Relaxed crystal structures

LuBN2 (I-42d), relaxed in r2SCAN:
{"group": "I-42d", "cell": {"a": 4.96, "c": 6.043}, "sites": [["B", "4a", 0, 0, 0], ["Lu", "4b", 0, 0, 0.5], ["N", "8d", 0.1435, 0.25, 0.125]]}

LuOsB2 (Pnma), relaxed in r2SCAN:
{"group": "Pnma", "cell": {"a": 5.778, "b": 5.244, "c": 6.282}, "sites": [["Lu", "4c", 0.01, 0.25, 0.6676], ["Os", "4c", 0.1769, 0.25, 0.1801], ["B", "8d", 0.3587, 0.0814, 0.4627]]}

LuBC2 (Pbam), relaxed in r2SCAN:
{"group": "Pbam", "cell": {"a": 6.336, "b": 6.347, "c": 3.835}, "sites": [["Lu", "4g", 0.2996, 0.8018, 0], ["C", "4h", 0.0838, 0.5881, 0.5], ["B", "4h", 0.9707, 0.1684, 0.5], ["C", "4h", 0.1858, 0.0336, 0.5]]}

LuReC2 (Pnma), relaxed in r2SCAN:
{"group": "Pnma", "cell": {"a": 5.547, "b": 3.224, "c": 10.763}, "sites": [["Lu", "4c", 0.0997, 0.25, 0.1301], ["Re", "4c", 0.3934, 0.25, 0.8806], ["C", "4c", 0.1503, 0.25, 0.7541], ["C", "4c", 0.7281, 0.25, 0.0125]]}

LuB2C (P4/mbm), relaxed in r2SCAN:
{"group": "P4/mbm", "cell": {"a": 6.679, "c": 3.669}, "sites": [["Lu", "4g", 0.3023, 0.8023, 0], ["C", "4h", 0.0836, 0.5836, 0.5], ["B", "8j", 0.1811, 0.0318, 0.5]]}
